Relaxed surfaces of Sr3AlN3 (P63/m)

Miller indices refer to the conventional cell with roughly a = 7.5 Å, c = 5.4 Å. A slab's termination, or an adsorbate's site, needn't be the most stable one. Unless it was free, the lattice is the bulk crystal's, which may come from another functional.

A (0001) slab (4 Al, 12 N and 12 Sr atoms), relaxed in r2SCAN+rVV10:
28
Lattice="7.5631 0 0 -3.7815 6.5498 0 0 0 23.4367" pbc="T T F"
Al 0 4.367 7.601
Sr 5.186 0.439 7.756
Sr 1.568 1.839 7.756
N -0.834 2.708 7.776
Sr 4.59 4.272 7.756
N 1.853 4.473 7.776
N -1.019 5.918 7.776
Al 3.782 2.183 10.334
N 4.872 0.693 10.352
N 1.946 1.984 10.352
Sr -0.795 2.374 10.383
N 4.527 3.873 10.352
Sr 2.123 4.674 10.383
Sr -1.328 6.051 10.383
Sr 5.11 0.499 13.054
Sr 1.659 1.875 13.054
N -0.745 2.677 13.085
Sr 4.576 4.176 13.054
Al 0 4.367 13.103
N 1.836 4.566 13.085
N -1.09 5.857 13.085
N 4.8 0.632 15.661
N 1.928 2.077 15.661
Sr -0.808 2.278 15.681
N 4.616 3.841 15.661
Sr 2.213 4.711 15.681
Sr -1.405 6.111 15.681
Al 3.782 2.183 15.836

A (10-12) slab (10 Al, 30 N and 30 Sr atoms), relaxed in r2SCAN+rVV10:
70
Lattice="7.5631 0 0 0 14.1529 0 0 0 28.1684" pbc="T T F"
Sr 0.984 8.774 7.817
N 6.523 7.719 8.434
Al 7.544 6.244 8.71
N 1.816 6.513 8.732
Sr 6.094 13.827 8.748
Sr 4.514 6.399 8.807
N 0.74 13.083 9.168
N 6.744 4.788 9.479
Al 7.528 11.49 9.514
Sr 2.953 11.894 9.55
N 5.677 11.53 9.65
Sr 1.59 4.1 9.803
N 1.069 10.09 9.979
Sr 5.171 3.06 10.342
Sr 6.008 9.131 10.449
N 2.832 2.006 10.75
N 5.703 0.69 11.035
Sr 2.034 7.83 11.044
Sr 0.897 0.417 11.189
Al 3.859 0.541 11.153
N 4.45 7.116 11.349
N 3.094 13.133 11.796
Sr 6.732 5.782 11.933
Al 3.725 5.563 12.023
N 1.894 5.352 12.123
Sr 5.481 12.344 12.14
N 4.85 4.217 12.594
Sr 1.323 11.067 12.627
Sr 2.437 3.076 13.093
N 6.454 10.02 13.106
Sr 5.983 1.813 13.563
N 1.794 8.774 13.593
Sr 4.525 8.475 13.736
Al 7.518 8.623 13.665
N 0.803 1.045 13.877
N 6.76 7.069 14.291
Sr 3.038 13.791 14.433
Al 0.046 13.643 14.504
Sr 1.581 6.3 14.605
N 5.77 13.492 14.575
Sr 5.126 5.037 15.076
N 1.109 12.246 15.062
Sr 6.24 11.199 15.541
N 2.713 3.896 15.574
N 5.67 2.761 16.046
Sr 2.083 9.922 16.029
Al 3.838 2.551 16.146
Sr 0.831 2.331 16.235
N 4.469 9.133 16.372
N 3.113 0.997 16.82
Al 3.704 7.572 17.016
Sr 6.666 7.696 16.98
Sr 5.529 0.283 17.124
N 1.861 7.423 17.133
N 4.731 6.107 17.418
Sr 1.555 13.135 17.719
Sr 2.392 5.054 17.826
N 6.494 12.176 18.19
Sr 5.973 4.014 18.365
N 1.886 10.736 18.518
Sr 4.61 10.372 18.619
N 0.819 3.325 18.69
Al 0.035 10.776 18.654
N 6.823 9.183 19.001
N 5.747 1.6 19.437
Sr 3.049 1.714 19.362
Sr 1.469 8.439 19.421
Al 0.019 1.869 19.458
N 1.041 0.394 19.735
Sr 6.58 13.492 20.351

A (0001) slab with O added as an adsorbate (4 Al, 12 N, 1 O and 12 Sr atoms), relaxed in r2SCAN+rVV10 with the first 14 atoms held:
29
Lattice="7.5631 0 0 -3.7815 6.5498 0 0 0 23.4367" pbc="T T F"
Al 0 4.367 6.351
Sr 5.186 0.439 6.506
Sr 1.568 1.839 6.506
N -0.834 2.708 6.526
Sr 4.59 4.272 6.506
N 1.853 4.473 6.526
N -1.019 5.918 6.526
N 4.872 0.693 9.102
N 1.946 1.984 9.102
Al 3.782 2.183 9.084
Sr -0.795 2.374 9.133
N 4.527 3.873 9.102
Sr 2.123 4.674 9.133
Sr -1.328 6.051 9.133
Sr 1.646 1.874 11.771
N -0.747 2.708 11.813
Sr 4.564 4.161 11.77
Al -0.012 4.395 11.82
N 1.822 4.559 11.821
N -1.13 5.864 11.832
Sr 5.159 0.507 11.883
O 6.038 0.417 14.227
N 1.925 2.038 14.418
Sr -0.642 2.474 14.44
N 4.623 3.755 14.401
Sr 2.212 4.638 14.433
Sr -1.557 6.075 14.391
N 4.565 0.465 14.496
Al 3.742 2.165 14.606

A (0001) slab with O added as an adsorbate (4 Al, 12 N, 1 O and 12 Sr atoms), relaxed in r2SCAN+rVV10 with the first 14 atoms held:
29
Lattice="7.5631 0 0 -3.7815 6.5498 0 0 0 23.4367" pbc="T T F"
Al 0 4.367 6.351
Sr 5.186 0.439 6.506
Sr 1.568 1.839 6.506
N -0.834 2.708 6.526
Sr 4.59 4.272 6.506
N 1.853 4.473 6.526
N -1.019 5.918 6.526
N 4.872 0.693 9.102
N 1.946 1.984 9.102
Al 3.782 2.183 9.084
Sr -0.795 2.374 9.133
N 4.527 3.873 9.102
Sr 2.123 4.674 9.133
Sr -1.328 6.051 9.133
Sr 1.67 1.878 11.742
Sr 5.113 0.502 11.821
N -0.739 2.683 11.829
Sr 4.581 4.183 11.823
N 1.847 4.577 11.839
N -1.082 5.862 11.849
Al 0.01 4.373 11.861
N 1.924 2.081 14.118
N 4.854 0.639 14.425
Sr -0.79 2.294 14.409
N 4.651 3.856 14.421
Sr 2.224 4.678 14.474
Sr -1.398 6.153 14.468
Al 3.867 2.191 14.67
O 2.299 2.087 15.623

A (0001) slab with O added as an adsorbate (4 Al, 12 N, 1 O and 12 Sr atoms), relaxed in r2SCAN+rVV10 with the first 14 atoms held:
29
Lattice="7.5631 0 0 -3.7815 6.5498 0 0 0 23.4367" pbc="T T F"
Al 0 4.367 6.351
Sr 5.186 0.439 6.506
Sr 1.568 1.839 6.506
N -0.834 2.708 6.526
Sr 4.59 4.272 6.506
N 1.853 4.473 6.526
N -1.019 5.918 6.526
N 4.872 0.693 9.102
N 1.946 1.984 9.102
Al 3.782 2.183 9.084
Sr -0.795 2.374 9.133
N 4.527 3.873 9.102
Sr 2.123 4.674 9.133
Sr -1.328 6.051 9.133
Sr 5.096 0.499 11.786
Sr 1.65 1.867 11.807
N -0.751 2.67 11.841
Sr 4.563 4.169 11.785
N 1.82 4.577 11.805
N -1.094 5.861 11.834
Al -0.013 4.366 11.854
N 1.905 2.068 14.416
N 4.613 3.783 14.356
Sr 2.191 4.689 14.42
N 4.887 0.699 14.539
Sr -0.773 2.34 14.464
Sr -1.616 6.047 14.456
Al 3.727 2.197 14.603
O 0.533 6.094 15.307

A (0001) slab with O added as an adsorbate (4 Al, 12 N, 1 O and 12 Sr atoms, net moment 2 μB), relaxed in r2SCAN+rVV10 with the first 14 atoms held:
29
Lattice="7.5631 0 0 -3.7815 6.5498 0 0 0 23.4367" pbc="T T F"
Al 0 4.367 6.351
Sr 5.186 0.439 6.506
Sr 1.568 1.839 6.506
N -0.834 2.708 6.526
Sr 4.59 4.272 6.506
N 1.853 4.473 6.526
N -1.019 5.918 6.526
N 4.872 0.693 9.102
N 1.946 1.984 9.102
Al 3.782 2.183 9.084
Sr -0.795 2.374 9.133
N 4.527 3.873 9.102
Sr 2.123 4.674 9.133
Sr -1.328 6.051 9.133
Sr 5.131 0.514 11.768
Sr 1.659 1.85 11.77
N -0.744 2.671 11.839
Sr 4.552 4.188 11.769
N 1.84 4.571 11.838
N -1.097 5.86 11.839
Al -0.001 4.367 11.948
N 4.933 0.793 14.379
N 1.995 1.881 14.38
N 4.41 3.875 14.375
Sr -0.595 2.298 14.533
Sr 2.091 4.892 14.528
Sr -1.506 5.914 14.529
Al 3.777 2.184 14.56
O 0 4.372 15.055

A (0001) slab with O added as an adsorbate (4 Al, 12 N, 1 O and 12 Sr atoms, net moment 2 μB), relaxed in r2SCAN+rVV10 with the first 14 atoms held:
29
Lattice="7.5631 0 0 -3.7815 6.5498 0 0 0 23.4367" pbc="T T F"
Al 0 4.367 6.351
Sr 5.186 0.439 6.506
Sr 1.568 1.839 6.506
N -0.834 2.708 6.526
Sr 4.59 4.272 6.506
N 1.853 4.473 6.526
N -1.019 5.918 6.526
N 4.872 0.693 9.102
N 1.946 1.984 9.102
Al 3.782 2.183 9.084
Sr -0.795 2.374 9.133
N 4.527 3.873 9.102
Sr 2.123 4.674 9.133
Sr -1.328 6.051 9.133
N -0.853 2.786 11.721
Sr 5.322 0.498 11.796
Sr 1.528 1.725 11.797
Al 0.011 4.375 11.826
N 1.836 4.43 11.822
Sr 4.507 4.368 11.839
N -0.933 5.939 11.825
O -0.025 0.07 13.182
Sr -0.735 2.182 14.226
Sr 2.317 5.038 14.329
Sr -1.714 6.142 14.309
N 4.557 0.667 14.436
N 1.908 2.364 14.393
N 4.712 3.822 14.474
Al 3.741 2.307 14.587

A (0001) slab with S added as an adsorbate (4 Al, 12 N, 1 S and 12 Sr atoms), relaxed in r2SCAN+rVV10 with the first 14 atoms held:
29
Lattice="7.5631 0 0 -3.7815 6.5498 0 0 0 23.4367" pbc="T T F"
Al 0 4.367 6.351
Sr 5.186 0.439 6.506
Sr 1.568 1.839 6.506
N -0.834 2.708 6.526
Sr 4.59 4.272 6.506
N 1.853 4.473 6.526
N -1.019 5.918 6.526
N 4.872 0.693 9.102
N 1.946 1.984 9.102
Al 3.782 2.183 9.084
Sr -0.795 2.374 9.133
N 4.527 3.873 9.102
Sr 2.123 4.674 9.133
Sr -1.328 6.051 9.133
Sr 5.096 0.51 11.762
Sr 1.645 1.867 11.809
Sr 4.572 4.186 11.81
N 1.828 4.58 11.823
N -1.098 5.863 11.85
N -0.752 2.679 11.852
Al -0.007 4.372 11.864
N 4.812 0.657 14.218
N 1.923 2.063 14.386
N 4.606 3.837 14.402
Sr 2.206 4.71 14.445
Sr -0.777 2.285 14.503
Sr -1.433 6.084 14.514
Al 3.741 2.227 14.597
S 4.84 0.41 16.025
